Relaxed point defects in Bi2Te3 (C2/m)

Each is one defect in a periodic cell, named by the atoms that it adds and removes. Nearby atoms may have rearranged, and its site needn't be the most stable one. Unless it was free, the lattice is the bulk crystal's, which may come from another functional.

One interstitial Br atom (Bi20BrTe30, charge -1), loosely relaxed in r2SCAN+rVV10:
51
Lattice="-0.7337 0 10.1988 7.867 -10.8057 -0.0451 7.867 10.8057 -0.0451" pbc="T T T"
Bi 8.011 6.484 0.809
Te 14.191 -1.768 1.179
Te 6.322 3.921 1.215
Te 3.085 -4.32 1.432
Te 10.522 -6.441 1.507
Te 10.528 -2.19 1.504
Te 2.617 -0.121 1.491
Te 10.473 2.29 1.46
Te 6.67 -8.647 1.59
Te 6.738 -4.319 1.551
Te 6.674 -0.002 1.596
Bi 0.105 -0.126 3.026
Bi 11.829 0.053 3.021
Bi 7.958 2.283 2.99
Bi 8.039 -6.473 3.072
Bi 8.05 -2.18 3.075
Bi 3.958 2.126 3.063
Bi 12.115 -4.314 3.204
Bi 11.966 4.326 3.223
Bi 4.104 -2.155 3.261
Br 7.579 6.479 3.603
Te 9.754 -4.323 4.994
Te 9.62 0.081 4.984
Te 1.746 2.079 5.027
Te 1.892 -2.175 5.126
Te 9.759 4.333 5.093
Te 13.098 -2.056 5.168
Te 13.271 2.107 5.229
Te 5.229 4.221 5.209
Te 5.337 -4.321 5.307
Te 5.397 0.054 5.272
Bi 6.84 6.488 6.875
Bi 10.856 -2.084 7.026
Bi 3.066 -0.046 7.011
Bi 10.938 2.196 6.969
Bi 2.989 4.227 7.067
Bi 3.088 -4.327 7.206
Bi 6.949 -6.479 7.327
Bi 6.945 -2.153 7.324
Bi 14.785 0.097 7.311
Bi 6.917 2.074 7.351
Te 8.287 4.471 8.622
Te 4.457 6.478 8.603
Te 8.289 8.494 8.621
Te 4.464 -6.534 8.84
Te 8.331 -4.316 8.808
Te 4.462 -2.11 8.84
Te 12.229 0.039 8.754
Te 4.358 2.113 8.795
Te 8.324 -8.633 8.875
Te 8.32 -0.004 8.872

One interstitial Br atom (Bi20BrTe30, charge +1), relaxed in r2SCAN+rVV10:
51
Lattice="-0.7337 0 10.1988 7.867 -10.8057 -0.0451 7.867 10.8057 -0.0451" pbc="T T T"
Te 7.702 8.638 0.557
Te 3.068 0.156 1.225
Te 10.403 2.238 1.182
Te 10.784 6.397 1.232
Te 6.71 -8.643 1.345
Te 6.699 -0.127 1.336
Te 6.7 -4.412 1.41
Te 10.532 -2.242 1.365
Te 6.65 4.23 1.366
Te 10.541 -6.357 1.469
Bi 0.517 0.066 2.587
Bi 8.295 6.254 2.718
Bi 11.738 0.188 2.817
Bi 8.049 -2.203 2.891
Bi 8.008 2.009 2.897
Bi 12.012 4.295 2.935
Bi 8.044 -6.532 3.012
Bi 4.146 2.306 3.014
Bi 4.113 -2.148 3.066
Br 6.139 8.68 3.071
Bi 11.632 -4.239 3.453
Te 9.66 4.284 4.72
Te 9.601 -0.009 4.803
Te 1.769 -2.171 4.878
Te 1.87 2.084 4.878
Te 5.254 -4.378 5.028
Te 5.381 -0.05 5.063
Te 13.081 2.07 5.079
Te 5.23 4.339 5.236
Te 9.349 -4.37 5.262
Te 12.485 -2.199 5.747
Bi 2.992 -4.438 6.878
Bi 3.142 -0.082 6.922
Bi 14.654 0.008 6.909
Bi 10.897 1.929 7.04
Bi 6.661 6.475 7.011
Bi 6.886 -6.533 7.117
Bi 6.911 -2.186 7.119
Bi 7.044 2.192 7.116
Bi 2.996 4.156 7.145
Bi 10.717 -2.392 8.005
Te 8.399 8.647 8.4
Te 8.249 -8.713 8.548
Te 4.333 -6.574 8.59
Te 4.401 -2.282 8.592
Te 4.521 2.039 8.637
Te 8.288 4.386 8.575
Te 8.211 -0.035 8.694
Te 8.02 -4.407 8.846
Te 12.416 0.016 8.868
Te 4.523 6.181 9.045

One interstitial Br atom (Bi20BrTe30, atomic moments summing to 0.6 μB), relaxed in r2SCAN+rVV10:
51
Lattice="-0.7337 0 10.1988 7.867 -10.8057 -0.0451 7.867 10.8057 -0.0451" pbc="T T T"
Bi 8.071 6.485 0.84
Te 14.156 -1.854 1.162
Te 6.287 4.013 1.2
Te 7.023 -4.321 1.273
Te 3.195 -4.319 1.409
Te 10.429 2.301 1.448
Te 10.528 -6.458 1.542
Te 10.529 -2.179 1.542
Te 2.565 -0.134 1.487
Te 6.659 -8.641 1.562
Te 6.661 -0.004 1.565
Bi 7.89 2.306 2.948
Bi 0.029 -0.142 2.992
Bi 11.787 0.08 3.022
Bi 8.049 -6.508 3.08
Bi 8.052 -2.141 3.083
Bi 3.922 2.09 3.063
Bi 12.125 -4.317 3.25
Bi 11.97 4.292 3.217
Bi 4.101 -2.123 3.262
Br 7.628 6.479 3.645
Te 9.727 -4.324 5.034
Te 9.586 0.067 4.968
Te 1.72 2.095 5.01
Te 1.901 -2.127 5.144
Te 9.774 4.286 5.103
Te 5.39 -4.32 5.24
Te 13.1 -2.047 5.18
Te 5.233 4.209 5.222
Te 5.417 0.072 5.322
Te 13.288 2.09 5.281
Bi 6.809 6.484 6.88
Bi 10.873 -2.075 7.049
Bi 10.941 2.186 7.02
Bi 3.073 -4.323 7.098
Bi 3.072 -0.029 7.063
Bi 3.004 4.23 7.092
Bi 6.899 -6.544 7.306
Bi 6.901 -2.096 7.305
Bi 14.809 0.061 7.319
Bi 6.941 2.103 7.364
Te 8.325 4.5 8.612
Te 4.449 6.481 8.641
Te 8.329 8.463 8.612
Te 4.432 -6.518 8.822
Te 4.434 -2.127 8.821
Te 12.257 0.032 8.774
Te 4.388 2.126 8.816
Te 8.329 -8.637 8.873
Te 8.147 -4.322 8.945
Te 8.329 -0.007 8.873
